Relaxed point defects in Cu2HgSnTeS3 (Cm)

Each is one defect in a periodic cell, named by the atoms that it adds and removes. Nearby atoms may have rearranged, and its site needn't be the most stable one. Unless it was free, the lattice is the bulk crystal's, which may come from another functional.

One S vacancy (Cu12Hg6S17Sn6Te6, charge -2), loosely relaxed in r2SCAN:
47
Lattice="-3.976 -8.1277 5.6609 3.976 -8.1277 -5.6609 8.2229 -4.0639 5.6567" pbc="T T T"
Te 4.341 -8.029 -1.624
S 4.132 -12.177 -1.33
Cu 4.54 -14.051 -0.123
Cu 4.123 -10.16 -0.139
Cu 4.046 -5.966 -0.092
Cu 8.075 -9.913 0.023
Cu 0.018 -9.968 0.075
Cu 0.066 -1.938 0.172
S 2.122 -10.182 0.989
S 6.067 -10.07 1.142
S 6.062 -6.2 1.116
S 2.039 -6.069 1.096
S 10.201 -14.175 1.223
S 9.997 -10.259 1.247
S 6.285 -14.335 1.261
S 2.008 -2.095 1.322
Hg 2.664 -15.139 1.6
Sn 1.619 -12.399 2.324
Hg 2.167 -8.26 2.566
Sn 1.957 -4.112 2.614
Sn 5.999 -8.133 2.652
Sn 5.948 -16.278 2.791
Sn 10.175 -12.217 2.767
Hg -1.822 -12.145 2.836
Hg 6.086 -12.139 2.813
S 4.08 -16.243 4.324
Te 3.786 -12.195 4.272
S 8.231 -12.248 4.287
S 4.162 -8.121 4.294
S 0.133 -12.085 4.441
Te 8.095 -8.174 4.405
Te 0.048 -8.144 4.354
Te 4.036 -4.08 4.418
Te 8.149 -16.372 4.537
Cu 7.556 -18.709 5.331
Cu 4.145 -14.389 5.633
Cu 4.099 -9.995 5.623
Cu 8.194 -10.424 5.678
Cu 4.258 -6.323 5.706
Cu 0.029 -10.316 5.86
S 6.166 -14.146 6.807
S 6.132 -10.275 6.778
S 2.118 -10.046 6.833
Hg 2.149 -12.222 8.275
Sn 6.103 -12.206 8.318
Hg 6.289 -8.198 8.401
S 4.232 -12.39 9.945

One S vacancy (Cu12Hg6S17Sn6Te6, charge -1, atomic moments summing to 0.8 μB), loosely relaxed in r2SCAN:
47
Lattice="-3.976 -8.1277 5.6609 3.976 -8.1277 -5.6609 8.2229 -4.0639 5.6567" pbc="T T T"
Te 4.301 -8.095 -1.577
S 4.125 -12.188 -1.342
Cu 4.528 -14.069 -0.132
Cu 4.079 -10.213 -0.087
Cu 4.058 -5.957 -0.131
Cu 8.062 -9.89 0.028
Cu 0.022 -9.956 0.057
Cu 0.063 -1.93 0.158
S 2.082 -10.205 1.033
S 6.074 -6.207 1.102
S 2.055 -6.061 1.087
S 10.192 -14.173 1.218
S 9.999 -10.245 1.237
S 6.056 -10.076 1.153
S 6.258 -14.336 1.259
S 2.014 -2.099 1.281
Hg 2.572 -15.156 1.608
Sn 1.769 -12.387 2.426
Hg 2.16 -8.21 2.581
Sn 1.973 -4.108 2.624
Sn 6.003 -8.128 2.651
Sn 5.96 -16.285 2.786
Hg 6.113 -12.152 2.784
Sn 10.161 -12.217 2.752
Hg -1.852 -12.143 2.789
S 4.059 -16.244 4.277
Te 3.89 -12.163 4.349
S 8.235 -12.24 4.286
S 4.159 -8.113 4.286
S 0.132 -12.106 4.384
Te 0.024 -8.172 4.378
Te 8.102 -8.175 4.418
Te 4.053 -4.074 4.429
Te 8.139 -16.346 4.507
Cu 7.567 -18.663 5.319
Cu 4.162 -14.419 5.609
Cu 8.206 -10.419 5.67
Cu 4.105 -9.934 5.676
Cu 4.237 -6.322 5.697
Cu 0.034 -10.361 5.847
S 6.177 -14.139 6.802
S 6.146 -10.265 6.783
S 2.117 -10.055 6.848
Hg 2.153 -12.252 8.272
Sn 6.081 -12.197 8.32
Hg 6.281 -8.196 8.386
S 4.221 -12.364 9.95

One Te vacancy (Cu12Hg6S18Sn6Te5, charge -2), loosely relaxed in r2SCAN:
47
Lattice="-3.976 -8.1277 5.6609 3.976 -8.1277 -5.6609 8.2229 -4.0639 5.6567" pbc="T T T"
Sn 2.324 -8.125 -2.983
S 4.083 -12.167 -1.497
Hg 4.827 -8.144 -1.171
Cu 0.066 -9.961 -0.079
Cu 8.135 -9.847 -0.137
Cu 0.013 -14.41 -0.014
Cu 4.016 -13.946 -0.018
Cu 4.206 -5.74 0.05
Cu 0.05 -1.776 0.037
Cu 4.2 -10.547 0.077
S 2.112 -10.252 1.012
S 10.118 -10.276 0.966
S 2.126 -6.056 1.001
S 6.06 -14.31 1.07
S 2.016 -14.177 1.121
S 6.171 -10.143 1.148
S 6.164 -6.155 1.151
S 2.03 -2.073 1.152
Sn 2.025 -12.249 2.535
Sn 1.978 -4.049 2.51
Sn 5.866 -16.241 2.631
Hg 2.146 -8.158 2.577
Sn 6.034 -8.159 2.622
Hg 6.399 -12.309 2.744
S 3.965 -16.21 4.125
S 0.128 -12.232 4.159
S 8.423 -12.202 4.208
S 4.175 -8.135 4.24
Te 8.092 -16.262 4.273
Te 4.09 -12.172 4.328
Te 0.01 -8.119 4.347
Te 8.195 -8.078 4.326
Te 4.018 -4.045 4.339
Cu 8.282 -10.352 5.537
Cu 4.191 -14.476 5.572
Cu 0.006 -10.427 5.604
Cu 4.131 -6.288 5.602
Cu 4.202 -9.933 5.678
S 6.233 -14.152 6.713
S 6.257 -10.256 6.737
S 2.106 -10.054 6.727
S 6.171 -5.991 6.663
Hg 6.282 -16.403 8.15
Sn 6.133 -12.215 8.236
Hg 6.233 -8.009 8.193
Hg 2.256 -12.111 8.343
S 4.314 -12.174 9.906

One Cu vacancy (Cu11Hg6S18Sn6Te6, charge -1), loosely relaxed in r2SCAN:
47
Lattice="-3.976 -8.1277 5.6609 3.976 -8.1277 -5.6609 8.2229 -4.0639 5.6567" pbc="T T T"
S 4.091 -12.177 -1.415
Te 3.968 -8.104 -1.335
Cu 4.193 -13.955 0.036
Cu 4.039 -10.342 -0.047
Cu 8.062 -9.914 0.015
Cu 4.089 -5.857 -0.018
S 6.17 -14.336 1.142
S 10.206 -14.154 1.125
S 2.167 -14.033 1.091
S 10.02 -10.275 1.114
S 2.021 -10.233 1.099
S 6.039 -10.087 1.121
S 6.082 -6.199 1.109
S 2.039 -6.006 1.086
S 2.024 -2.101 1.095
Hg 2.105 -16.131 2.547
Sn 1.992 -12.172 2.639
Sn 10.033 -12.184 2.612
Hg 2.134 -8.137 2.64
Sn 6.007 -8.14 2.636
Sn 1.938 -4.053 2.6
Sn 6.052 -16.264 2.709
Hg 6.191 -12.217 2.665
S 4.121 -16.247 4.24
S 0.118 -12.165 4.25
S 8.227 -12.277 4.286
S 4.169 -8.114 4.272
Te 4.08 -12.153 4.429
Te 8.123 -8.169 4.395
Te -0.006 -8.1 4.371
Te 4.058 -4.055 4.355
Te 8.1 -16.527 4.498
Cu 4.148 -14.434 5.637
Cu 8.23 -14.181 5.566
Cu 8.213 -10.43 5.637
Cu 0.086 -10.344 5.645
Cu 8.25 -5.868 5.598
Cu 4.171 -9.905 5.706
Cu 4.211 -6.292 5.655
S 6.198 -14.192 6.754
S 6.197 -10.267 6.797
S 2.116 -10.052 6.794
Hg 6.293 -16.345 8.296
Sn 6.095 -12.251 8.279
Hg 2.277 -12.198 8.329
Hg 6.18 -8.101 8.384
S 4.286 -12.206 9.868

One Hg vacancy (Cu12Hg5S18Sn6Te6, charge -2), loosely relaxed in r2SCAN:
47
Lattice="-3.976 -8.1277 5.6609 3.976 -8.1277 -5.6609 8.2229 -4.0639 5.6567" pbc="T T T"
Te 4.349 -8.126 -1.607
S 4.106 -12.205 -1.427
Cu 4.078 -10.249 -0.175
Cu 4.089 -5.995 -0.134
Cu 4.04 -13.968 0.048
Cu 0.048 -9.947 0.004
Cu 8.159 -9.9 0.01
Cu 0.007 -6.298 -0.012
Cu 0.035 -14.423 0.06
Cu 0.025 -1.803 0.063
S 6.063 -14.324 1.139
S 10.145 -14.116 1.141
S 10.148 -10.279 1.131
S 2.093 -10.208 1.062
S 6.084 -10.088 1.101
S 6.082 -6.182 1.111
S 2.081 -6.065 1.063
S 2.042 -14.155 1.159
S 2.01 -2.108 1.15
Sn 1.95 -4.054 2.543
Sn 1.96 -12.211 2.555
Hg 2.101 -8.142 2.627
Sn 5.991 -8.149 2.618
Sn 5.845 -16.252 2.712
Hg 6.215 -12.192 2.67
Sn 10.224 -12.195 2.73
S 4.012 -16.261 4.261
S 0.138 -12.171 4.25
S 8.276 -12.19 4.254
S 4.157 -8.117 4.278
Te 8.07 -16.267 4.365
Te 4.041 -12.169 4.383
Te -0.018 -8.124 4.42
Te 8.12 -8.111 4.371
Te 4.017 -4.061 4.38
Cu 4.155 -14.462 5.623
Cu 0.037 -10.386 5.702
Cu 4.152 -9.923 5.697
Cu 4.127 -6.289 5.672
S 6.196 -14.131 6.773
S 6.185 -10.254 6.797
S 2.1 -10.056 6.81
Hg 6.317 -16.294 8.323
Hg 2.209 -12.199 8.336
Sn 6.11 -12.205 8.317
Hg 6.277 -8.105 8.347
S 4.266 -12.179 9.955

One Sn vacancy (Cu12Hg6S18Sn5Te6, charge -4), relaxed in r2SCAN:
47
Lattice="-3.976 -8.1277 5.6609 3.976 -8.1277 -5.6609 8.2229 -4.0639 5.6567" pbc="T T T"
Hg 1.862 -12.174 -2.63
S 4.139 -12.145 -1.451
Te 4.099 -8.141 -1.414
Cu 4.145 -13.945 -0.018
Cu 4.06 -10.33 -0.007
Cu 4.087 -5.932 -0.027
Cu 0.022 -1.807 0.045
Cu 8.047 -9.976 0.062
S 6.072 -14.46 1.027
S 2.025 -14.15 1.047
S 10.162 -14.145 1.128
S 1.974 -10.284 1.054
S 10.118 -10.306 1.118
S 2.039 -6.008 1.099
S 2.071 -2.073 1.1
S 6.039 -10.165 1.225
S 6.032 -6.097 1.223
Sn 2.002 -12.23 2.599
Hg 2.172 -8.195 2.64
Sn 5.997 -8.129 2.558
Sn 2.023 -4.014 2.597
Hg 6.171 -12.717 2.671
Sn 10.092 -12.233 2.669
Hg 2.68 -16.062 2.76
Te 7.648 -16.298 4.11
S 0.109 -12.232 4.194
S 8.243 -12.232 4.311
Te -0.015 -8.104 4.35
S 4.21 -8.116 4.253
Te 4.079 -12.169 4.387
Te 8.093 -8.116 4.358
Te 4.103 -4.094 4.372
S 4.36 -16.268 4.478
Cu 8.158 -14.245 5.533
Cu 8.184 -18.336 5.564
Cu 0.131 -10.404 5.604
Cu 4.068 -14.429 5.727
Cu 8.195 -10.373 5.662
Cu 4.16 -9.901 5.703
Cu 4.125 -6.332 5.708
S 2.099 -9.959 6.622
S 6.164 -14.133 6.781
S 6.172 -10.233 6.797
Hg 6.277 -16.292 8.267
Sn 6.075 -12.182 8.286
Hg 2.22 -11.618 8.334
S 4.253 -12.181 9.951

One Sn vacancy (Cu12Hg6S18Sn5Te6, charge -3, atomic moments summing to 0.8 μB), loosely relaxed in r2SCAN:
47
Lattice="-3.976 -8.1277 5.6609 3.976 -8.1277 -5.6609 8.2229 -4.0639 5.6567" pbc="T T T"
S 4.1 -12.15 -1.446
Te 4.084 -8.152 -1.387
Cu 4.17 -13.944 -0.018
Cu 4.057 -10.34 -0.009
Cu 4.095 -5.93 -0.022
Cu 0.027 -1.798 0.033
Cu 8.055 -9.92 0.115
S 6.106 -14.426 1.004
S 10.166 -14.151 1.122
S 2.046 -14.136 1.064
S 1.98 -10.28 1.071
S 10.147 -10.293 1.125
S 2.045 -6.012 1.106
S 2.063 -2.087 1.11
S 6.035 -10.156 1.224
S 6.039 -6.113 1.214
Hg 6.183 -12.657 2.649
Sn 1.977 -12.218 2.608
Hg 2.146 -8.188 2.634
Sn 6.012 -8.129 2.581
Sn 1.985 -4.032 2.604
Sn 10.078 -12.233 2.66
Hg 2.604 -16.099 2.757
Hg 10.048 -16.255 2.978
Te 7.667 -16.274 4.106
S 0.097 -12.225 4.213
S 4.2 -8.121 4.244
S 8.234 -12.239 4.306
S 4.358 -16.285 4.426
Te 4.077 -12.206 4.409
Te -0.008 -8.111 4.361
Te 8.111 -8.125 4.372
Te 4.08 -4.036 4.396
Cu 8.216 -18.312 5.556
Cu 8.176 -14.22 5.561
Cu 0.135 -10.4 5.616
Cu 4.141 -6.291 5.65
Cu 4.062 -14.476 5.711
Cu 8.201 -10.381 5.654
Cu 4.167 -9.92 5.684
S 2.119 -9.987 6.631
S 6.163 -14.143 6.785
S 6.181 -10.243 6.794
Hg 6.274 -16.291 8.277
Sn 6.072 -12.191 8.283
Hg 2.236 -11.696 8.316
S 4.26 -12.16 9.957

One interstitial S atom (Cu12Hg6S19Sn6Te6, charge -2), loosely relaxed in r2SCAN:
49
Lattice="-3.976 -8.1277 5.6609 3.976 -8.1277 -5.6609 8.2229 -4.0639 5.6567" pbc="T T T"
Hg 6.121 -8.348 -2.998
Te 3.976 -7.979 -1.314
Te 8.036 -12.095 -1.09
S 4.231 -12.039 -1.07
Cu 4.531 -5.678 -0.089
Cu 4.055 -13.95 0.117
Cu 4.088 -10.135 0.084
Cu 8.147 -9.81 0.073
Cu 0.014 -1.98 0.081
S 6.514 -5.934 1.021
S 1.975 -14.248 1.121
S 2.009 -10.238 1.081
S 10.197 -10.239 1.099
S 6.088 -9.719 1.141
S 6.048 -14.263 1.206
S 10.157 -14.172 1.177
S 2.002 -2.287 1.19
S 0.279 -5.586 1.628
S 3.436 -6.373 1.759
Sn 1.872 -12.243 2.523
Hg 6.113 -11.869 2.513
Sn 6.078 -16.251 2.616
Sn 10.094 -12.202 2.598
Sn 5.609 -7.696 2.603
Hg 2 -8.247 2.747
Hg -1.611 -4.238 2.662
Hg 10.036 -8.206 2.759
Sn 1.968 -4.289 2.759
S 8.163 -12.274 4.141
Te 8.296 -16.359 4.224
S 4.239 -16.222 4.232
Te 3.99 -12.196 4.229
S 0.055 -12.131 4.197
Te 7.793 -8.144 4.303
Te -0.116 -8.079 4.437
S 4.074 -8.172 4.547
Cu 7.608 -10.522 5.395
Cu 8.285 -14.097 5.521
Cu 8.226 -18.557 5.602
Cu 4.445 -14.415 5.563
Cu -0.047 -10.351 5.629
Cu 3.745 -10.053 5.655
Cu 4.116 -6.27 5.765
S 5.675 -10.639 6.646
S 6.368 -14.308 6.766
S 1.88 -10.12 6.872
Sn 6.056 -12.358 8.265
Hg 2.193 -12.214 8.473
S 4.291 -12.341 9.999

One interstitial Te atom (Cu12Hg6S18Sn6Te7, charge -2), loosely relaxed in r2SCAN:
49
Lattice="-3.976 -8.1277 5.6609 3.976 -8.1277 -5.6609 8.2229 -4.0639 5.6567" pbc="T T T"
Sn 5.929 -11.007 -1.687
Te 3.976 -8.125 -1.395
S 3.957 -12.262 -0.777
Cu 4.062 -5.903 -0.067
Cu 8.35 -9.987 0.015
Cu 3.624 -10.185 0.057
Cu 4.022 -14.17 0.409
S 1.964 -1.56 0.675
S 1.956 -6.591 0.755
S 6.122 -10.033 0.971
S 6.054 -6.242 1.016
S 10.321 -10.194 1.12
S 6.142 -14.526 1.151
S 1.873 -14.172 1.238
S 1.748 -10.115 1.299
Te 1.81 -4.061 1.302
Hg 6.062 -12.207 2.387
Sn 10.1 -12.257 2.491
Hg -0.974 -4.205 2.458
Hg 5.866 -4.083 2.464
Sn 1.873 -12.154 2.594
Sn 6.172 -8.158 2.608
Sn 6.183 -16.401 2.723
Hg 2.329 -16.324 2.668
Hg 2.362 -7.838 2.806
S 8.131 -12.392 3.957
Te 8.516 -16.301 4.103
S 4.308 -16.281 4.328
Te 4.042 -12.227 4.268
S 0.126 -12.141 4.314
S 4.298 -8.255 4.276
Te 0.041 -7.9 4.272
Te 8.233 -8.16 4.461
Te 4.301 -4.309 4.667
Cu 8.098 -10.69 5.393
Cu 8.081 -5.589 5.432
Cu 8.227 -18.452 5.47
Cu 8.171 -14.146 5.496
Cu 0.104 -10.166 5.451
Cu 4.147 -14.403 5.648
Cu 4.16 -10.055 5.687
Cu 4.256 -6.593 5.812
S 6.191 -14.191 6.695
S 6.221 -10.321 6.651
S 2.07 -10.085 6.69
S 6.32 -6.148 6.761
Sn 6.147 -12.211 8.203
Hg 6.344 -16.233 8.315
S 4.145 -12.062 9.602

One interstitial Cu atom (Cu13Hg6S18Sn6Te6, charge +1), loosely relaxed in r2SCAN:
49
Lattice="-3.976 -8.1277 5.6609 3.976 -8.1277 -5.6609 8.2229 -4.0639 5.6567" pbc="T T T"
S 4.107 -12.127 -1.447
Te 3.979 -8.139 -1.284
Cu 0.033 -14.496 0.035
Cu 4.064 -13.968 -0.048
Cu 8.158 -9.9 0.016
Cu 4.124 -5.872 -0.008
Cu 0.069 -1.843 -0.039
Cu 4.047 -10.326 0.096
Cu 0.03 -6.398 0.083
S 10.163 -13.983 0.976
S 6.067 -14.314 1.064
S 2.057 -14.137 1.116
S 2.002 -10.282 1.116
S 10.172 -10.221 1.096
S 6.117 -10.089 1.117
S 6.115 -6.214 1.106
S 2.088 -6.051 1.111
S 2.066 -2.122 1.064
Hg 2.103 -16.288 2.614
Sn 5.962 -16.25 2.605
Hg 9.983 -15.76 2.619
Hg 6.192 -12.222 2.638
Sn 10.062 -12.12 2.64
Sn 2.007 -4.062 2.574
Sn 1.983 -12.209 2.667
Hg 2.207 -8.19 2.658
Sn 6.042 -8.151 2.65
Cu -0.825 -5.739 3.134
S 4.128 -16.26 4.234
S 0.125 -12.177 4.276
S 8.227 -12.226 4.264
Te -0.011 -8.145 4.34
S 4.203 -8.146 4.296
Te 8.058 -16.334 4.395
Te 4.105 -12.173 4.426
Te 8.116 -8.205 4.445
Te 4.052 -4.013 4.364
Cu 4.15 -14.456 5.619
Cu 8.228 -14.06 5.627
Cu 4.098 -6.268 5.57
Cu 0.156 -10.404 5.703
Cu 4.243 -9.921 5.74
S 6.19 -14.291 6.721
S 2.173 -10.072 6.776
S 6.256 -10.391 6.919
Sn 6.043 -12.431 8.289
Hg 2.208 -12.231 8.283
Hg 6.281 -16.305 8.38
S 4.244 -12.218 9.926

One interstitial Hg atom (Cu12Hg7S18Sn6Te6, charge +2), loosely relaxed in r2SCAN:
49
Lattice="-3.976 -8.1277 5.6609 3.976 -8.1277 -5.6609 8.2229 -4.0639 5.6567" pbc="T T T"
Hg 2.748 -11.21 -2.734
Te 3.924 -8.146 -1.271
S 4.228 -12.308 -1.232
Cu 4.036 -10.383 0.045
Cu 8.093 -9.891 0.001
Cu 0.194 -6.322 -0.05
Cu 4.162 -5.9 -0.01
Cu 0.054 -1.762 0.009
Cu 4.035 -14.137 0.121
S 10.165 -10.106 1.003
S 1.965 -14.173 1.087
S 10.158 -13.936 1.082
S 1.978 -10.327 1.072
S 6.073 -10.052 1.114
S 6.113 -6.197 1.133
S 2.139 -6.046 1.091
S 6.041 -14.29 1.191
S 2.004 -2.178 1.162
Hg 1.971 -8.184 2.521
Hg 2.045 -16.271 2.615
Sn 1.91 -12.259 2.632
Sn 10.087 -11.929 2.609
Sn 5.8 -16.224 2.697
Hg 6.13 -12.108 2.699
Sn 6.014 -8.142 2.656
Sn 2.054 -4.153 2.656
Te 8.13 -16.221 4.197
S 8.249 -12.172 4.185
S 4.07 -7.974 4.173
S 4.017 -16.19 4.324
S 0.069 -12.253 4.254
Te 3.99 -12.137 4.411
Te -0.008 -8.201 4.412
Te 8.09 -8.109 4.442
Te 4.108 -4.038 4.475
Cu 3.387 -9.788 5.242
Cu 8.217 -18.419 5.521
Cu 8.233 -13.984 5.584
Cu -0.009 -10.469 5.645
Cu 4.164 -14.386 5.694
Cu 4.131 -6.337 5.793
S 6.373 -10.664 6.543
S 6.236 -14.264 6.713
S 1.912 -10.116 6.884
Hg 4.864 -8.903 7.298
Sn 6.17 -12.356 8.283
Hg 6.24 -16.232 8.367
Hg 2.253 -12.338 8.4
S 4.317 -12.184 9.894

One interstitial Hg atom (Cu12Hg7S18Sn6Te6, charge +1, atomic moments summing to 0.8 μB), loosely relaxed in r2SCAN:
49
Lattice="-3.976 -8.1277 5.6609 3.976 -8.1277 -5.6609 8.2229 -4.0639 5.6567" pbc="T T T"
Hg 2.347 -11.402 -2.545
S 4.217 -12.265 -1.253
Te 3.981 -8.136 -1.252
Cu 4.102 -10.37 0.049
Cu 0.016 -9.976 0.018
Cu 8.129 -9.877 -0.025
Cu 0.19 -6.395 -0.011
Cu 4.193 -5.887 0.009
Cu -0.003 -1.809 0.016
Cu 4.054 -14.091 0.104
S 2.005 -14.187 1.124
S 10.177 -13.948 1.131
S 2.039 -10.332 1.086
S 10.156 -10.148 1.066
S 6.13 -10.046 1.117
S 6.164 -6.164 1.126
S 2.141 -5.958 1.054
S 6.065 -14.26 1.175
S 1.958 -2.132 1.152
Hg 1.856 -8.127 2.399
Sn 5.992 -16.231 2.644
Sn 10.13 -11.996 2.645
Sn 5.988 -8.111 2.626
Sn 2.008 -4.087 2.649
Hg 2.154 -16.286 2.684
Sn 1.949 -12.258 2.654
Hg 6.197 -12.097 2.708
S 3.963 -7.939 3.999
S 8.288 -12.237 4.225
S 4.165 -16.183 4.284
S 0.077 -12.252 4.251
Te 8.144 -16.269 4.38
Te 4.049 -12.128 4.426
Te 0.002 -8.167 4.422
Te 4.097 -4.036 4.435
Te 8.032 -8.161 4.464
Cu 3.277 -9.79 5.078
Cu 8.23 -18.49 5.645
Cu -0.088 -10.45 5.602
Cu 4.224 -14.406 5.701
Cu 4.135 -6.357 5.721
S 6.402 -10.71 6.636
S 6.236 -14.264 6.807
S 1.861 -10.104 6.809
Hg 4.844 -8.741 6.907
Hg 2.247 -12.227 8.345
Hg 6.201 -16.27 8.403
Sn 6.124 -12.347 8.35
S 4.262 -12.2 9.939

One interstitial Sn atom (Cu12Hg6S18Sn7Te6, charge +2), loosely relaxed in r2SCAN:
49
Lattice="-3.976 -8.1277 5.6609 3.976 -8.1277 -5.6609 8.2229 -4.0639 5.6567" pbc="T T T"
Hg 2.497 -11.258 -2.569
Te 3.971 -8.109 -1.262
S 4.243 -12.292 -1.247
Cu 0.164 -6.427 -0.082
Cu -0.005 -14.466 0.045
Cu 4.059 -10.355 -0.019
Cu 8.094 -9.823 0.009
Cu 4.151 -5.866 0.006
Cu 0.038 -1.861 0.013
Cu 4.064 -14.101 0.132
S 2.103 -5.99 1.029
S 2.008 -14.197 1.12
S 10.171 -13.931 1.113
S 2.009 -10.355 1.053
S 10.136 -10.136 1.056
S 6.074 -10.026 1.099
S 6.119 -6.164 1.127
S 2.041 -2.179 1.116
S 6.084 -14.246 1.196
Hg 1.861 -8.169 2.349
Hg 2.105 -16.351 2.627
Sn 1.935 -12.266 2.637
Sn 10.082 -11.973 2.638
Sn 5.956 -8.113 2.629
Sn 2.032 -4.122 2.635
Sn 5.902 -16.147 2.733
Hg 6.169 -12.043 2.704
S 3.951 -7.918 4.055
Te 8.225 -16.363 4.243
S 8.239 -12.291 4.206
S 4.078 -16.141 4.316
S 0.089 -12.233 4.251
Te 4.024 -12.087 4.434
Te 0.07 -8.173 4.438
Te 8.016 -8.181 4.436
Te 4.09 -3.954 4.414
Cu 3.166 -9.793 5.053
Cu 8.22 -14.119 5.615
Cu 0.085 -10.44 5.637
Cu 4.179 -14.356 5.722
Cu 4.105 -6.198 5.687
S 6.222 -14.26 6.765
S 6.476 -10.703 6.803
S 1.985 -10.067 6.94
Sn 4.832 -8.78 6.85
Hg 6.229 -16.257 8.403
Sn 6.174 -12.457 8.431
Hg 2.287 -12.338 8.414
S 4.297 -12.229 9.975

S in place of one Cu atom (Cu11Hg6S19Sn6Te6, charge +1), loosely relaxed in r2SCAN:
48
Lattice="-3.976 -8.1277 5.6609 3.976 -8.1277 -5.6609 8.2229 -4.0639 5.6567" pbc="T T T"
S 4.131 -12.137 -1.376
Te 3.997 -8.054 -1.343
Cu 8.076 -9.955 -0.164
Cu 4.088 -10.267 -0.062
Cu 4.329 -13.912 0.032
Cu 0.045 -10.021 -0.004
Cu 0.039 -6.369 0.002
Cu 4.12 -5.844 0.015
Cu 0.016 -2.167 0.202
S 6.178 -6.197 1.01
S 6.259 -14.288 1.105
S 2.352 -13.952 1.141
S 9.931 -10.424 1.089
S 2.081 -10.171 1.105
S 6.121 -10.074 1.053
S 2.068 -5.975 1.087
S 2.085 -2.103 1.145
S 10.131 -14.328 1.209
Hg 2.156 -16.073 2.542
Hg 6.208 -12.175 2.612
Sn 2.079 -12.093 2.641
Sn 6.002 -8.118 2.555
Sn 1.935 -4.052 2.622
Sn 6.109 -16.189 2.667
Sn 10.038 -12.391 2.702
Hg 2.002 -8.086 2.652
Hg -1.785 -11.741 2.806
Hg -1.956 -4.192 2.833
S 4.186 -16.233 4.184
S 4.154 -8.093 4.152
S 8.212 -12.251 4.308
S 0.208 -12.149 4.277
Te 8.173 -8.256 4.293
Te 4.102 -4.129 4.313
Te 4.147 -12.097 4.43
Te -0.16 -8.013 4.368
Te 8.106 -16.376 4.51
Cu 4.23 -14.416 5.528
Cu 0.106 -10.266 5.594
Cu 4.252 -9.815 5.628
Cu 4.252 -6.366 5.611
S 7.843 -19.318 6.078
S 6.196 -14.038 6.704
S 6.235 -10.156 6.731
S 2.183 -9.915 6.67
Hg 1.856 -12.086 7.869
Sn 5.865 -12.066 8.283
S 3.863 -12.524 10.21

Te in place of one Cu atom (Cu11Hg6S18Sn6Te7, charge +1), loosely relaxed in r2SCAN:
48
Lattice="-3.976 -8.1277 5.6609 3.976 -8.1277 -5.6609 8.2229 -4.0639 5.6567" pbc="T T T"
Te 3.941 -8.002 -1.468
S 4.16 -12.12 -1.446
Cu 7.902 -9.935 -0.185
Cu 4.457 -13.95 -0.139
Cu 4.012 -10.245 -0.134
Cu 0.032 -9.945 0.036
Cu 4.036 -5.837 -0.027
Te 0.081 -14.162 1.038
S 5.973 -10.09 1.029
S 6.054 -6.268 1.005
S 2.004 -6.05 1.043
S 1.985 -2.153 1.012
S 6.321 -14.351 1.134
S 10.187 -14.225 1.138
S 2.049 -10.235 1.074
S 2.707 -14.085 1.3
S 9.6 -10.221 1.312
Sn 1.986 -4.105 2.54
Sn 6.044 -16.336 2.621
Sn 9.917 -12.278 2.617
Hg 6.058 -12.19 2.573
Sn 6.001 -8.163 2.569
Hg 2.127 -8.143 2.625
Hg 2.255 -16.503 2.664
Sn 1.989 -12.137 2.664
Hg -1.866 -4.208 2.668
Hg -1.949 -11.939 2.892
S 4.167 -8.104 4.198
S 4.202 -16.2 4.263
S 8.124 -12.291 4.265
S 0.148 -12.127 4.334
Te -0.017 -8.084 4.34
Te 4.076 -4.078 4.278
Te 4.072 -12.126 4.445
Te 8.025 -8.199 4.402
Te 8.179 -16.303 4.501
Cu 8.189 -10.47 5.621
Cu 4.155 -9.865 5.631
Cu 4.284 -6.302 5.582
Cu 8.172 -5.888 5.576
Cu 4.158 -14.396 5.653
Cu 0.087 -10.31 5.655
S 6.192 -14.178 6.746
S 6.16 -10.271 6.748
S 2.117 -10.08 6.722
Hg 2.23 -12.293 8.162
Sn 6.079 -12.233 8.256
S 4.206 -12.298 9.744

Te in place of one Cu atom (Cu11Hg6S18Sn6Te7, charge +2, atomic moments summing to 0.7 μB), loosely relaxed in r2SCAN:
48
Lattice="-3.976 -8.1277 5.6609 3.976 -8.1277 -5.6609 8.2229 -4.0639 5.6567" pbc="T T T"
Hg 6.155 -8.312 -2.899
S 4.081 -12.113 -1.396
Te 3.955 -8.054 -1.292
Cu 8.077 -9.942 -0.097
Cu 4.233 -13.876 0.003
Cu 4.062 -10.297 -0.013
Cu 0.046 -9.88 0.036
Cu 0.01 -6.421 0.006
Cu 4.065 -5.835 0.032
Cu 0.008 -2.036 0.028
Te 0.029 -15.035 0.243
S 6.104 -6.208 1.031
S 6.193 -14.273 1.09
S 2.048 -10.181 1.125
S 6.097 -10.051 1.066
S 2.023 -6.008 1.098
S 2.04 -2.144 1.099
S 9.954 -10.296 1.179
S 2.397 -14.05 1.358
Sn 6.036 -16.195 2.623
Hg 6.133 -12.144 2.592
Sn 6.007 -8.113 2.593
Sn 1.92 -4.085 2.629
Sn 10.042 -12.351 2.677
Sn 2.025 -12.053 2.719
Hg 2.085 -8.077 2.687
Hg -1.879 -11.858 2.818
S 8.177 -12.249 4.233
S 4.167 -8.091 4.209
S 4.218 -16.22 4.275
S 0.148 -12.152 4.302
Te 8.124 -8.292 4.326
Te 4.061 -4.075 4.334
Te 8.111 -16.189 4.431
Te -0.077 -8.037 4.408
Te 4.114 -12.12 4.45
Cu 4.167 -14.411 5.621
Cu 0.09 -10.301 5.639
Cu 4.23 -9.849 5.636
Cu 4.216 -6.315 5.614
S 6.2 -14.107 6.717
S 2.169 -9.949 6.685
S 6.209 -10.2 6.761
S 6.194 -6.11 6.763
Hg 1.898 -12.111 7.968
Sn 6.118 -12.162 8.225
Hg 6.279 -8.188 8.376
S 4.082 -12.637 9.607
